Relaxed point defects in Hf3InN (Cmcm)

Each is one defect in a periodic cell, named by the atoms that it adds and removes. Nearby atoms may have rearranged, and its site needn't be the most stable one. Unless it was free, the lattice is the bulk crystal's, which may come from another functional.

Mn in place of one Hf atom (Hf35In12MnN12, net moment 3 μB), relaxed in r2SCAN:
60
Lattice="-9.9741 0 0 4.9871 5.876 9.0576 0 23.504 18.1152" pbc="T T T"
N -6.645 0.011 0.014
N -3.321 0.011 0.014
In -4.983 2.914 2.254
Hf -6.654 4.431 4.187
Hf -3.311 4.431 4.187
Hf 0.004 4.453 4.256
N -8.304 5.881 4.545
N -4.983 5.869 4.527
N -1.662 5.881 4.545
Hf -4.983 5.475 6.797
Hf -1.668 5.465 6.809
Hf 1.676 5.465 6.809
Hf -3.321 7.311 8.729
Hf 0.004 7.315 8.724
Hf 3.329 7.312 8.729
N 0.004 11.754 9.064
Mn -4.983 10.308 9.312
Hf -8.283 10.318 9.368
Hf -1.683 10.318 9.368
In -3.397 8.821 11.289
In 3.406 8.822 11.289
Hf -6.618 12.109 11.295
Hf -3.348 12.109 11.296
Hf 0.004 12.15 11.32
In -8.288 14.64 11.336
In -4.983 14.635 11.32
In -1.678 14.64 11.336
Hf -6.645 16.204 13.266
Hf -3.321 16.204 13.266
Hf 0.004 16.198 13.256
N -8.311 17.637 13.594
N -4.983 17.641 13.598
N -1.655 17.637 13.593
Hf -4.983 13.19 13.919
Hf -1.657 13.18 13.92
Hf 1.666 13.18 13.92
In -3.313 14.732 15.852
In 0.004 14.745 15.871
In 3.321 14.732 15.852
Hf -4.983 17.227 15.859
Hf -1.662 17.225 15.857
Hf 1.671 17.225 15.857
Hf 0.004 19.012 17.804
Hf -3.336 19.09 17.796
Hf 3.344 19.09 17.795
N -1.665 17.629 18.103
N 1.673 17.629 18.103
N 0.004 23.507 18.125
Hf -8.306 22.069 18.445
Hf -1.66 22.069 18.445
Hf -4.983 22.069 18.468
Hf -6.665 23.944 20.388
Hf -3.301 23.944 20.388
Hf 0.004 23.885 20.389
Hf -4.983 24.951 22.959
Hf -1.653 24.955 22.97
Hf 1.662 24.955 22.97
In -3.336 26.476 24.914
In 0.004 26.482 24.924
In 3.345 26.476 24.914

Mn in place of one In atom (Hf36In11MnN12, net moment 3.3 μB), relaxed in r2SCAN:
60
Lattice="-9.9741 0 0 4.9871 5.876 9.0576 0 23.504 18.1152" pbc="T T T"
In -8.314 2.892 2.265
In -4.984 2.891 2.265
In -1.652 2.893 2.265
Hf 0.005 4.447 4.212
Hf -6.648 4.457 4.189
Hf -3.318 4.456 4.189
Hf -4.983 5.482 6.778
Hf -1.656 5.472 6.798
Hf 1.665 5.473 6.798
Hf -3.315 7.299 8.735
Hf 0.004 7.3 8.742
Hf 3.323 7.3 8.735
N -4.983 5.882 9.042
N -9.97 11.77 9.073
Hf -8.305 10.333 9.4
Hf -4.982 10.324 9.378
Hf -1.661 10.333 9.4
Hf -6.587 12.217 11.324
Hf -3.378 12.217 11.324
Hf 0.002 12.203 11.324
In -8.259 14.654 11.324
Mn -4.983 14.658 11.324
In -1.705 14.657 11.324
Hf -6.591 16.154 13.228
Hf -3.375 16.154 13.228
Hf 0.004 16.177 13.252
N -3.326 11.766 13.586
N 0.004 11.77 13.575
N 3.334 11.765 13.585
N -8.303 17.611 13.582
N -4.984 17.635 13.605
N -1.663 17.611 13.582
Hf -4.983 13.235 13.864
Hf -1.666 13.202 13.916
Hf 1.675 13.2 13.917
Hf -1.657 17.226 15.849
Hf 1.665 17.226 15.849
In -3.325 14.734 15.868
In 0.005 14.728 15.857
In 3.333 14.734 15.868
Hf -4.983 17.236 15.869
Hf -3.312 19.077 17.789
Hf 0.004 19.111 17.842
Hf 3.321 19.078 17.791
N -1.653 17.642 18.119
N 1.662 17.642 18.119
N -6.65 23.487 18.122
N -3.315 23.486 18.122
Hf -1.604 22.029 18.477
Hf 1.613 22.029 18.477
Hf -4.983 22.053 18.454
Hf -6.655 23.885 20.381
Hf -3.311 23.886 20.381
Hf 0.004 23.88 20.38
Hf -4.983 24.929 22.96
Hf -1.664 24.929 22.968
Hf 1.672 24.928 22.968
In -3.325 26.485 24.894
In 0.005 26.479 24.905
In 3.333 26.485 24.894

Mn in place of one N atom (Hf36In12MnN11), relaxed in r2SCAN:
60
Lattice="-9.9741 0 0 4.9871 5.876 9.0576 0 23.504 18.1152" pbc="T T T"
N -6.596 0 0
N -3.378 0 0
Mn 0 0 0
In -8.314 2.915 2.288
In -4.987 2.903 2.269
In -1.661 2.915 2.288
Hf 0 4.437 4.209
Hf -6.655 4.451 4.208
Hf -3.319 4.451 4.208
Hf -4.987 5.494 6.727
Hf -1.627 5.477 6.773
Hf 1.627 5.477 6.773
In -4.987 8.819 6.797
Hf 0 7.327 8.723
Hf -3.159 7.418 8.728
Hf 3.159 7.418 8.728
N -6.659 11.752 9.058
N -3.315 11.752 9.058
N 0 11.752 9.058
Hf -8.298 10.31 9.394
Hf -4.987 10.331 9.412
Hf -1.676 10.31 9.394
Hf 0 12.128 11.301
Hf -6.638 12.19 11.322
Hf -3.337 12.19 11.322
In -4.987 14.685 11.318
In -8.354 14.629 11.357
In -1.62 14.629 11.357
Hf -6.663 16.177 13.273
Hf -3.312 16.177 13.273
Hf 0 16.202 13.27
N 0 11.773 13.534
N -3.32 11.755 13.575
N 3.32 11.755 13.575
N -8.307 17.625 13.598
N -4.987 17.607 13.639
N -1.667 17.625 13.598
Hf -4.987 13.178 13.902
Hf -1.675 13.203 13.9
Hf 1.675 13.203 13.9
In -3.367 14.751 15.816
In 3.367 14.751 15.816
Hf -1.651 17.19 15.851
Hf 1.651 17.19 15.851
Hf -4.987 17.252 15.872
Hf 0 19.049 17.761
Hf -3.311 19.07 17.778
Hf 3.311 19.07 17.778
Hf -8.146 21.962 18.445
Hf -1.828 21.962 18.445
Hf -4.987 22.053 18.45
Hf -6.614 23.903 20.4
Hf -3.36 23.903 20.4
Hf 0 23.886 20.446
Hf -4.987 24.943 22.963
Hf -1.668 24.929 22.965
Hf 1.668 24.929 22.965
In -3.326 26.465 24.885
In 0 26.477 24.904
In 3.326 26.465 24.885
